Relaxed structures from a DFT study of Sb on Cu's site at the top of the slip by 1/2[1-10] on (110) in Cu (Fm-3m)

They can include metastable forms and reference structures, such as a clean host or a free molecule. Learned potentials proposed many of the starting structures, and made any amorphous part.

A guest at one site (Cu135Sb), relaxed in r2SCAN with the slip held:
136
Lattice="5.0568 -7.1514 0 5.0568 7.1514 0 0 -1.7878 21.5596" pbc="T T T"
Cu 3.795 -5.362 0.701
Cu 6.319 -5.362 0.701
Cu 1.264 -1.791 0.702
Cu 3.792 -1.784 0.706
Cu 6.322 -1.784 0.706
Cu 8.85 -1.791 0.702
Cu 3.79 1.785 0.706
Cu 6.323 1.785 0.706
Cu 5.057 -7.151 1.956
Cu 2.53 -3.576 1.959
Cu 5.057 -3.572 1.96
Cu 7.584 -3.576 1.959
Cu 2.525 0 1.961
Cu 5.057 0.001 1.966
Cu 7.589 0 1.961
Cu 5.057 3.571 1.959
Cu 3.793 -5.361 3.212
Cu 6.32 -5.361 3.212
Cu 1.264 -1.791 3.212
Cu 3.791 -1.784 3.222
Cu 6.322 -1.784 3.222
Cu 8.85 -1.791 3.212
Cu 3.79 1.785 3.223
Cu 6.324 1.785 3.223
Cu 5.057 -7.152 4.456
Cu 2.53 -3.576 4.471
Cu 5.057 -3.57 4.468
Cu 7.584 -3.576 4.471
Cu 2.53 0 4.474
Cu 5.057 0.001 4.487
Cu 7.584 0 4.474
Cu 5.057 3.571 4.468
Cu 3.787 -5.362 5.718
Cu 6.327 -5.362 5.718
Cu 1.27 -1.791 5.718
Cu 3.798 -1.789 5.745
Cu 6.316 -1.789 5.745
Cu 8.844 -1.791 5.718
Cu 3.797 1.791 5.746
Cu 6.317 1.791 5.746
Cu 5.057 -7.154 6.918
Cu 2.528 -3.575 6.979
Cu 5.057 -3.592 6.973
Cu 7.585 -3.575 6.979
Cu 2.551 0 6.977
Cu 5.057 0.003 7.006
Cu 7.562 0 6.977
Cu 5.057 3.59 6.974
Cu 3.743 -5.341 8.238
Cu 6.37 -5.341 8.238
Cu 1.314 -1.813 8.237
Cu 8.8 -1.813 8.237
Cu 3.815 -1.818 8.295
Cu 6.299 -1.818 8.295
Cu 3.815 1.82 8.299
Cu 6.299 1.82 8.299
Cu 2.531 -3.575 9.479
Cu 5.057 -3.618 9.457
Cu 7.583 -3.575 9.479
Cu 2.651 0 9.461
Cu 5.057 0 9.476
Cu 7.462 0 9.461
Cu 5.057 3.618 9.461
Sb 5.057 -7.152 9.566
Cu 2.519 -1.794 10.996
Cu 5.057 -1.813 10.955
Cu 7.595 -1.794 10.996
Cu 2.521 1.794 10.997
Cu 5.057 1.811 10.96
Cu 7.592 1.794 10.997
Cu 5.057 -5.263 11.137
Cu 5.057 5.265 11.141
Cu 3.797 -0.002 12.126
Cu 6.317 -0.002 12.126
Cu 3.778 -3.543 12.195
Cu 6.336 -3.543 12.195
Cu 1.269 0.002 12.225
Cu 8.844 0.002 12.225
Cu 3.779 3.543 12.198
Cu 6.335 3.543 12.198
Cu 5.057 -5.345 13.535
Cu 2.519 -1.781 13.471
Cu 5.057 -1.77 13.454
Cu 7.594 -1.781 13.471
Cu 2.52 1.78 13.47
Cu 5.057 1.767 13.457
Cu 7.594 1.78 13.47
Cu 5.057 5.349 13.537
Cu 3.788 -3.558 14.725
Cu 6.325 -3.558 14.725
Cu 1.261 0.001 14.739
Cu 3.788 -0.001 14.702
Cu 6.325 -0.001 14.702
Cu 8.853 0.001 14.739
Cu 3.79 3.558 14.726
Cu 6.324 3.558 14.726
Cu 5.057 -5.352 16.001
Cu 2.523 -1.785 15.98
Cu 5.057 -1.777 15.972
Cu 7.591 -1.785 15.98
Cu 2.524 1.786 15.98
Cu 5.057 1.776 15.975
Cu 7.589 1.786 15.98
Cu 5.057 5.353 16.003
Cu 3.791 -3.568 17.237
Cu 6.323 -3.568 17.237
Cu 1.26 0 17.243
Cu 3.789 -0.001 17.231
Cu 6.325 -0.001 17.231
Cu 8.853 0 17.243
Cu 3.792 3.568 17.238
Cu 6.322 3.568 17.238
Cu 5.057 -5.357 18.5
Cu 2.524 -1.788 18.493
Cu 5.057 -1.783 18.489
Cu 7.59 -1.788 18.493
Cu 2.525 1.787 18.493
Cu 5.057 1.782 18.49
Cu 7.588 1.787 18.493
Cu 5.057 5.359 18.501
Cu 3.79 -0.002 19.749
Cu 6.324 -0.002 19.749
Cu 3.791 -3.571 19.751
Cu 6.322 -3.571 19.751
Cu 1.262 0.001 19.752
Cu 8.851 0.001 19.752
Cu 3.793 3.572 19.751
Cu 6.32 3.572 19.751
Cu 5.057 -5.358 21.007
Cu 2.525 -1.787 21.007
Cu 5.057 -1.785 21.007
Cu 7.588 -1.787 21.007
Cu 2.527 1.787 21.006
Cu 5.057 1.782 21.006
Cu 7.587 1.787 21.006
Cu 5.057 5.361 21.009

A guest at one site (Cu135Sb), relaxed in r2SCAN with the slip held:
136
Lattice="5.0568 -7.1514 0 5.0568 7.1514 0 0 -1.7878 21.5596" pbc="T T T"
Cu 3.795 -5.363 0.7
Cu 6.321 -5.363 0.698
Cu 1.264 -1.792 0.701
Cu 3.794 -1.788 0.698
Cu 6.321 -1.784 0.698
Cu 8.848 -1.788 0.698
Cu 3.79 1.788 0.7
Cu 6.321 1.788 0.704
Cu 5.057 -7.153 1.957
Cu 2.531 -3.578 1.962
Cu 5.058 -3.574 1.957
Cu 7.584 -3.574 1.957
Cu 2.528 -0.001 1.957
Cu 5.055 0.002 1.961
Cu 7.587 0.002 1.961
Cu 5.054 3.574 1.962
Cu 3.794 -5.363 3.219
Cu 6.321 -5.364 3.208
Cu 1.264 -1.79 3.217
Cu 3.793 -1.788 3.216
Cu 6.321 -1.786 3.215
Cu 8.849 -1.788 3.216
Cu 3.792 1.788 3.219
Cu 6.321 1.789 3.225
Cu 5.055 -7.152 4.471
Cu 2.525 -3.575 4.482
Cu 5.054 -3.576 4.471
Cu 7.588 -3.576 4.471
Cu 2.53 -0.001 4.471
Cu 5.06 0.001 4.481
Cu 7.582 0.001 4.481
Cu 5.06 3.576 4.482
Cu 3.775 -5.363 5.742
Cu 6.321 -5.365 5.701
Cu 1.264 -1.784 5.742
Cu 3.792 -1.788 5.727
Cu 6.321 -1.793 5.739
Cu 8.849 -1.788 5.727
Cu 3.81 1.788 5.742
Cu 6.321 1.79 5.755
Cu 5.022 -7.186 6.974
Cu 2.517 -3.562 6.998
Cu 5.021 -3.542 6.976
Cu 7.621 -3.542 6.976
Cu 2.563 -0.035 6.974
Cu 5.068 -0.013 6.996
Cu 7.574 -0.013 6.996
Cu 5.068 3.59 6.998
Cu 3.705 -5.363 8.337
Cu 1.264 -1.755 8.317
Cu 3.793 -1.788 8.28
Cu 6.321 -1.822 8.314
Cu 8.849 -1.788 8.28
Cu 3.88 1.788 8.337
Cu 6.321 1.789 8.311
Sb 6.321 -5.362 8.406
Cu 2.489 -3.545 9.473
Cu 5.097 -0.032 9.469
Cu 7.545 -0.032 9.469
Cu 5.096 3.606 9.473
Cu 4.951 -7.217 9.563
Cu 4.95 -3.508 9.566
Cu 7.692 -3.508 9.566
Cu 2.635 -0.066 9.563
Cu 5.058 -5.363 11.032
Cu 2.521 -1.827 11.04
Cu 5.064 -1.746 11.039
Cu 7.578 -1.746 11.039
Cu 2.527 1.788 11.032
Cu 5.038 1.785 10.95
Cu 7.604 1.785 10.95
Cu 5.064 5.324 11.04
Cu 3.803 -3.581 12.158
Cu 6.321 -3.558 12.157
Cu 1.264 -0.014 12.157
Cu 3.782 0.005 12.162
Cu 6.321 0.038 12.163
Cu 8.86 0.005 12.162
Cu 6.321 3.535 12.161
Cu 3.782 3.571 12.158
Cu 5.066 -5.362 13.471
Cu 2.527 -1.8 13.478
Cu 5.057 -1.777 13.477
Cu 7.585 -1.777 13.477
Cu 2.52 1.789 13.471
Cu 5.046 1.788 13.453
Cu 7.595 1.788 13.453
Cu 5.058 5.351 13.478
Cu 3.796 -3.578 14.706
Cu 6.321 -3.569 14.707
Cu 1.264 -0.006 14.706
Cu 3.788 0.002 14.706
Cu 6.321 0.011 14.706
Cu 8.854 0.002 14.706
Cu 3.789 3.574 14.706
Cu 6.321 3.564 14.708
Cu 5.06 -5.363 15.97
Cu 2.528 -1.792 15.975
Cu 5.056 -1.784 15.973
Cu 7.586 -1.784 15.973
Cu 2.525 1.788 15.97
Cu 5.053 1.787 15.969
Cu 7.589 1.787 15.969
Cu 5.057 5.36 15.975
Cu 3.794 -3.577 17.225
Cu 6.321 -3.572 17.224
Cu 1.264 -0.002 17.225
Cu 3.79 0.001 17.224
Cu 6.321 0.003 17.224
Cu 8.852 0.001 17.224
Cu 3.791 3.575 17.225
Cu 6.321 3.571 17.226
Cu 5.059 -5.363 18.483
Cu 2.528 -1.789 18.487
Cu 5.055 -1.785 18.486
Cu 7.587 -1.785 18.486
Cu 2.526 1.788 18.483
Cu 5.054 1.786 18.485
Cu 7.588 1.786 18.485
Cu 5.058 5.362 18.487
Cu 3.794 -3.576 19.742
Cu 6.321 -3.573 19.741
Cu 1.264 -0.001 19.743
Cu 3.789 0.001 19.743
Cu 6.321 0.001 19.743
Cu 8.852 0.001 19.743
Cu 3.792 3.575 19.742
Cu 6.321 3.572 19.743
Cu 5.059 -5.362 21.001
Cu 2.527 -1.789 21.003
Cu 5.056 -1.785 21.003
Cu 7.586 -1.785 21.003
Cu 2.526 1.789 21.001
Cu 5.055 1.786 21.003
Cu 7.587 1.786 21.003
Cu 5.058 5.362 21.003

A guest at one site (Cu135Sb), relaxed in r2SCAN with the slip held:
136
Lattice="5.0568 -7.1514 0 5.0568 7.1514 0 0 -1.7878 21.5596" pbc="T T T"
Cu 3.794 -5.361 0.688
Cu 6.32 -5.361 0.688
Cu 1.263 -1.791 0.689
Cu 3.791 -1.784 0.697
Cu 6.323 -1.784 0.697
Cu 8.85 -1.791 0.689
Cu 3.789 1.784 0.699
Cu 6.324 1.784 0.699
Cu 5.057 -7.151 1.936
Cu 5.057 -3.571 1.95
Cu 2.529 -3.576 1.95
Cu 7.584 -3.576 1.95
Cu 2.526 0 1.954
Cu 5.057 0.001 1.964
Cu 7.587 0 1.954
Cu 5.057 3.57 1.95
Cu 3.789 -5.36 3.204
Cu 6.324 -5.36 3.204
Cu 1.267 -1.792 3.204
Cu 3.795 -1.787 3.222
Cu 6.318 -1.787 3.222
Cu 8.847 -1.792 3.204
Cu 3.795 1.788 3.222
Cu 6.319 1.788 3.222
Cu 5.057 -7.153 4.41
Cu 2.528 -3.576 4.468
Cu 5.057 -3.578 4.473
Cu 7.585 -3.576 4.468
Cu 2.546 0.001 4.474
Cu 5.057 0.002 4.495
Cu 7.568 0.001 4.474
Cu 5.057 3.576 4.475
Cu 3.75 -5.313 5.723
Cu 6.363 -5.313 5.723
Cu 1.305 -1.84 5.72
Cu 8.808 -1.84 5.72
Cu 3.804 -1.809 5.756
Cu 6.309 -1.809 5.756
Cu 3.805 1.809 5.758
Cu 6.309 1.809 5.758
Cu 2.528 -3.576 7.035
Cu 5.057 -3.585 7.025
Cu 7.585 -3.576 7.035
Cu 2.611 0 7.014
Cu 5.057 0 7.002
Cu 7.502 0 7.014
Cu 5.057 3.585 7.027
Sb 5.057 -7.151 7.05
Cu 3.799 -1.804 8.322
Cu 6.314 -1.804 8.322
Cu 3.799 1.803 8.326
Cu 6.315 1.803 8.326
Cu 3.761 -5.325 8.432
Cu 6.353 -5.325 8.432
Cu 1.297 -1.825 8.429
Cu 8.817 -1.825 8.429
Cu 2.529 -3.575 9.533
Cu 7.585 -3.575 9.533
Cu 5.057 -3.542 9.512
Cu 2.583 -0.002 9.509
Cu 5.057 -0.002 9.458
Cu 7.531 -0.002 9.509
Cu 5.057 3.545 9.513
Cu 5.057 -7.15 9.648
Cu 5.057 -5.307 11.021
Cu 2.51 -1.78 11.001
Cu 5.057 -1.756 10.995
Cu 7.603 -1.78 11.001
Cu 2.509 1.779 10.998
Cu 5.057 1.755 10.994
Cu 7.605 1.779 10.998
Cu 5.057 5.31 11.021
Cu 1.249 0 12.138
Cu 8.864 0 12.138
Cu 3.787 -3.549 12.156
Cu 6.326 -3.549 12.156
Cu 3.782 0 12.163
Cu 6.331 0 12.163
Cu 3.788 3.549 12.155
Cu 6.325 3.549 12.155
Cu 5.057 -5.353 13.46
Cu 2.518 -1.785 13.458
Cu 5.057 -1.779 13.459
Cu 7.595 -1.785 13.458
Cu 2.519 1.785 13.456
Cu 5.057 1.779 13.461
Cu 7.594 1.785 13.456
Cu 5.057 5.352 13.461
Cu 3.791 -3.57 14.698
Cu 6.323 -3.57 14.698
Cu 1.259 0 14.692
Cu 3.788 0 14.703
Cu 6.325 0 14.703
Cu 8.854 0 14.692
Cu 3.792 3.57 14.699
Cu 6.321 3.57 14.699
Cu 5.057 -5.359 15.961
Cu 2.525 -1.787 15.961
Cu 5.057 -1.786 15.963
Cu 7.589 -1.787 15.961
Cu 2.526 1.787 15.961
Cu 5.057 1.784 15.965
Cu 7.588 1.787 15.961
Cu 5.057 5.361 15.962
Cu 3.791 -3.572 17.217
Cu 6.323 -3.572 17.217
Cu 1.262 0.001 17.213
Cu 3.79 -0.002 17.22
Cu 6.324 -0.002 17.22
Cu 8.851 0.001 17.213
Cu 3.793 3.573 17.217
Cu 6.32 3.573 17.217
Cu 5.057 -5.36 18.474
Cu 2.524 -1.787 18.476
Cu 5.057 -1.787 18.478
Cu 7.589 -1.787 18.476
Cu 2.527 1.787 18.476
Cu 5.057 1.784 18.479
Cu 7.587 1.787 18.476
Cu 5.057 5.363 18.476
Cu 3.791 -3.573 19.736
Cu 6.322 -3.573 19.736
Cu 1.262 0.002 19.732
Cu 3.79 -0.002 19.738
Cu 6.324 -0.002 19.738
Cu 8.851 0.002 19.732
Cu 3.794 3.573 19.735
Cu 6.32 3.573 19.735
Cu 5.057 -5.358 20.993
Cu 2.525 -1.788 20.994
Cu 5.057 -1.787 20.999
Cu 7.588 -1.788 20.994
Cu 2.527 1.788 20.992
Cu 5.057 1.782 20.995
Cu 7.586 1.788 20.992
Cu 5.057 5.364 20.992

A guest at one site (Cu135Sb), relaxed in r2SCAN with the slip held:
136
Lattice="5.0568 -7.1514 0 5.0568 7.1514 0 0 -1.7878 21.5596" pbc="T T T"
Sb 6.321 -5.363 0.713
Cu 1.264 -1.794 0.716
Cu 3.793 -1.788 0.715
Cu 6.321 -1.782 0.714
Cu 8.849 -1.788 0.715
Cu 3.877 1.788 0.715
Cu 6.321 1.788 0.715
Cu 8.765 1.788 0.715
Cu 5.016 -7.206 2.037
Cu 2.518 -3.562 1.995
Cu 5.017 -3.52 2.039
Cu 7.625 -3.52 2.039
Cu 2.569 -0.054 2.037
Cu 5.067 -0.015 1.993
Cu 7.575 -0.015 1.993
Cu 5.067 3.589 1.995
Cu 3.778 -5.364 3.278
Cu 1.264 -1.791 3.282
Cu 3.793 -1.788 3.29
Cu 6.321 -1.783 3.28
Cu 8.849 -1.788 3.29
Cu 3.807 1.787 3.278
Cu 6.321 1.786 3.253
Cu 6.321 -5.362 3.351
Cu 5.054 -7.156 4.548
Cu 2.527 -3.578 4.528
Cu 5.055 -3.57 4.549
Cu 7.587 -3.57 4.549
Cu 2.531 -0.005 4.548
Cu 5.058 0.002 4.528
Cu 7.584 0.002 4.528
Cu 5.058 3.573 4.528
Cu 3.795 -5.364 5.802
Cu 6.321 -5.363 5.825
Cu 1.264 -1.794 5.808
Cu 3.792 -1.788 5.807
Cu 6.321 -1.781 5.807
Cu 8.85 -1.788 5.807
Cu 3.79 1.788 5.802
Cu 6.321 1.787 5.79
Cu 5.058 -7.154 7.048
Cu 2.53 -3.58 7.039
Cu 5.058 -3.572 7.048
Cu 7.584 -3.572 7.048
Cu 2.527 -0.003 7.048
Cu 5.053 0.004 7.038
Cu 7.589 0.004 7.038
Cu 5.055 3.572 7.039
Cu 3.796 -5.363 8.35
Cu 3.789 1.788 8.35
Cu 6.321 1.788 8.343
Cu 6.321 -5.364 8.357
Cu 1.264 -1.792 8.352
Cu 3.791 -1.788 8.353
Cu 6.321 -1.783 8.351
Cu 8.85 -1.788 8.353
Cu 5.058 -7.153 9.5
Cu 2.529 -3.579 9.495
Cu 5.058 -3.574 9.5
Cu 7.584 -3.574 9.5
Cu 2.527 -0.002 9.5
Cu 5.055 0.003 9.495
Cu 7.587 0.003 9.495
Cu 5.056 3.572 9.495
Cu 5.057 -5.364 10.974
Cu 2.528 -1.791 10.975
Cu 5.055 -1.783 10.975
Cu 7.587 -1.783 10.975
Cu 2.528 1.788 10.974
Cu 5.055 1.787 10.976
Cu 7.587 1.787 10.976
Cu 5.057 5.36 10.975
Cu 3.794 -3.576 12.121
Cu 6.321 -3.572 12.118
Cu 1.264 -0.001 12.12
Cu 3.79 0.001 12.123
Cu 6.321 0.002 12.124
Cu 8.852 0.001 12.123
Cu 3.791 3.575 12.121
Cu 6.321 3.572 12.123
Cu 5.059 -5.362 13.427
Cu 2.527 -1.79 13.429
Cu 5.056 -1.785 13.431
Cu 7.586 -1.785 13.431
Cu 2.526 1.79 13.427
Cu 5.054 1.785 13.431
Cu 7.588 1.785 13.431
Cu 5.058 5.361 13.429
Cu 3.794 -3.576 14.666
Cu 6.321 -3.57 14.666
Cu 1.264 0 14.662
Cu 3.789 0 14.668
Cu 6.321 0.001 14.673
Cu 8.853 0 14.668
Cu 3.792 3.576 14.666
Cu 6.321 3.569 14.668
Cu 5.058 -5.36 15.928
Cu 2.527 -1.791 15.928
Cu 5.055 -1.784 15.936
Cu 7.587 -1.784 15.936
Cu 2.527 1.791 15.928
Cu 5.053 1.784 15.937
Cu 7.589 1.784 15.937
Cu 5.058 5.36 15.928
Cu 3.794 -3.576 17.183
Cu 6.321 -3.568 17.183
Cu 1.264 0 17.166
Cu 3.79 0 17.189
Cu 6.321 0.001 17.2
Cu 8.852 0 17.189
Cu 3.792 3.576 17.183
Cu 6.321 3.568 17.184
Cu 5.055 -5.358 18.439
Cu 2.53 -1.794 18.438
Cu 2.53 1.793 18.439
Cu 5.055 5.357 18.438
Cu 5.058 -1.785 18.459
Cu 7.584 -1.785 18.459
Cu 5.058 1.786 18.459
Cu 7.584 1.786 18.459
Cu 1.264 -0.002 19.638
Cu 3.792 -3.575 19.701
Cu 6.321 -3.571 19.709
Cu 3.807 0 19.712
Cu 6.321 0.002 19.738
Cu 8.835 0 19.712
Cu 3.793 3.576 19.701
Cu 6.321 3.569 19.711
Cu 5.016 -5.308 20.953
Cu 2.568 -1.844 20.951
Cu 5.067 -1.801 20.996
Cu 7.575 -1.801 20.996
Cu 2.569 1.843 20.953
Cu 5.067 1.802 20.997
Cu 7.575 1.802 20.997
Cu 5.017 5.307 20.951

A guest at one site (Cu135Sb), relaxed in r2SCAN with the slip held:
136
Lattice="5.0568 -7.1514 0 5.0568 7.1514 0 0 -1.7878 21.5596" pbc="T T T"
Cu 1.254 -1.774 0.73
Cu 8.86 -1.774 0.73
Cu 3.804 1.773 0.728
Cu 6.31 1.773 0.728
Cu 3.752 -1.732 0.775
Cu 6.361 -1.732 0.775
Cu 1.305 1.733 0.773
Cu 8.808 1.733 0.773
Cu 5.057 -7.155 2.015
Cu 2.514 -3.576 2.012
Cu 7.6 -3.576 2.012
Cu 2.529 0 2.024
Cu 5.057 0.006 2.014
Cu 7.585 0 2.024
Cu 5.057 3.574 1.987
Cu 5.057 -3.574 2.084
Cu 3.79 -5.368 3.288
Cu 6.323 -5.368 3.288
Cu 1.262 -1.791 3.267
Cu 3.791 -1.782 3.289
Cu 6.323 -1.782 3.289
Cu 8.851 -1.791 3.267
Cu 3.794 1.79 3.267
Cu 6.32 1.79 3.267
Cu 5.057 -7.158 4.536
Cu 2.531 -3.576 4.531
Cu 7.583 -3.576 4.531
Cu 2.528 0 4.536
Cu 5.057 0.007 4.535
Cu 7.586 0 4.536
Cu 5.057 3.575 4.521
Cu 5.057 -3.576 4.552
Cu 3.794 -5.367 5.803
Cu 6.32 -5.367 5.803
Cu 1.266 -1.792 5.794
Cu 3.794 -1.785 5.803
Cu 6.32 -1.785 5.803
Cu 8.847 -1.792 5.794
Cu 3.789 1.792 5.792
Cu 6.324 1.792 5.792
Cu 5.057 -7.156 7.038
Cu 2.532 -3.576 7.037
Cu 5.057 -3.576 7.042
Cu 7.582 -3.576 7.037
Cu 2.527 0 7.039
Cu 5.057 0.006 7.037
Cu 7.586 0 7.039
Cu 5.057 3.575 7.033
Cu 3.794 -5.365 8.347
Cu 6.319 -5.365 8.347
Cu 1.265 -1.79 8.342
Cu 3.793 -1.786 8.345
Cu 6.32 -1.786 8.345
Cu 8.848 -1.79 8.342
Cu 3.79 1.79 8.34
Cu 6.323 1.79 8.34
Cu 5.057 -7.155 9.493
Cu 2.53 -3.576 9.491
Cu 5.057 -3.575 9.493
Cu 7.583 -3.576 9.491
Cu 2.528 0.001 9.492
Cu 5.057 0.004 9.49
Cu 7.586 0.001 9.492
Cu 5.057 3.574 9.49
Cu 5.057 -5.365 10.967
Cu 2.529 -1.788 10.968
Cu 5.057 -1.784 10.967
Cu 7.584 -1.788 10.968
Cu 2.527 1.788 10.969
Cu 5.057 1.789 10.97
Cu 7.587 1.788 10.969
Cu 5.057 5.359 10.97
Cu 3.794 -3.574 12.114
Cu 6.319 -3.574 12.114
Cu 1.263 -0.002 12.115
Cu 3.791 0.002 12.118
Cu 6.322 0.002 12.118
Cu 8.85 -0.002 12.115
Cu 3.79 3.574 12.12
Cu 6.323 3.574 12.12
Cu 5.057 -5.363 13.418
Cu 2.529 -1.788 13.421
Cu 5.057 -1.783 13.422
Cu 7.584 -1.788 13.421
Cu 2.525 1.788 13.423
Cu 5.057 1.788 13.428
Cu 7.589 1.788 13.423
Cu 5.057 5.358 13.424
Cu 3.794 -3.573 14.657
Cu 6.32 -3.573 14.657
Cu 1.263 -0.003 14.657
Cu 3.79 0.004 14.666
Cu 6.323 0.004 14.666
Cu 8.851 -0.003 14.657
Cu 3.789 3.572 14.668
Cu 6.324 3.572 14.668
Cu 5.057 -5.364 15.908
Cu 2.529 -1.788 15.924
Cu 5.057 -1.781 15.924
Cu 7.584 -1.788 15.924
Cu 2.526 1.788 15.929
Cu 5.057 1.788 15.939
Cu 7.588 1.788 15.929
Cu 5.057 5.356 15.925
Cu 3.79 -3.571 17.172
Cu 6.323 -3.571 17.172
Cu 1.266 -0.006 17.171
Cu 3.794 0.003 17.193
Cu 6.319 0.003 17.193
Cu 8.848 -0.006 17.171
Cu 3.794 3.574 17.193
Cu 6.32 3.574 17.193
Cu 5.057 -5.365 18.376
Cu 2.528 -1.788 18.436
Cu 5.057 -1.784 18.445
Cu 7.585 -1.788 18.436
Cu 2.543 1.788 18.448
Cu 7.57 1.788 18.448
Cu 5.057 5.358 18.447
Cu 5.057 1.789 18.473
Cu 3.751 -3.52 19.687
Cu 6.362 -3.52 19.687
Cu 1.304 -0.056 19.685
Cu 8.809 -0.056 19.685
Cu 3.803 -0.014 19.73
Cu 6.311 -0.014 19.73
Cu 3.804 3.59 19.732
Cu 6.31 3.59 19.732
Sb 5.057 -5.364 21.01
Cu 2.528 -1.788 21.01
Cu 5.057 -1.783 21.009
Cu 7.585 -1.788 21.01
Cu 2.612 1.788 21.01
Cu 5.057 1.788 21.01
Cu 7.501 1.788 21.01
Cu 5.057 5.359 21.011
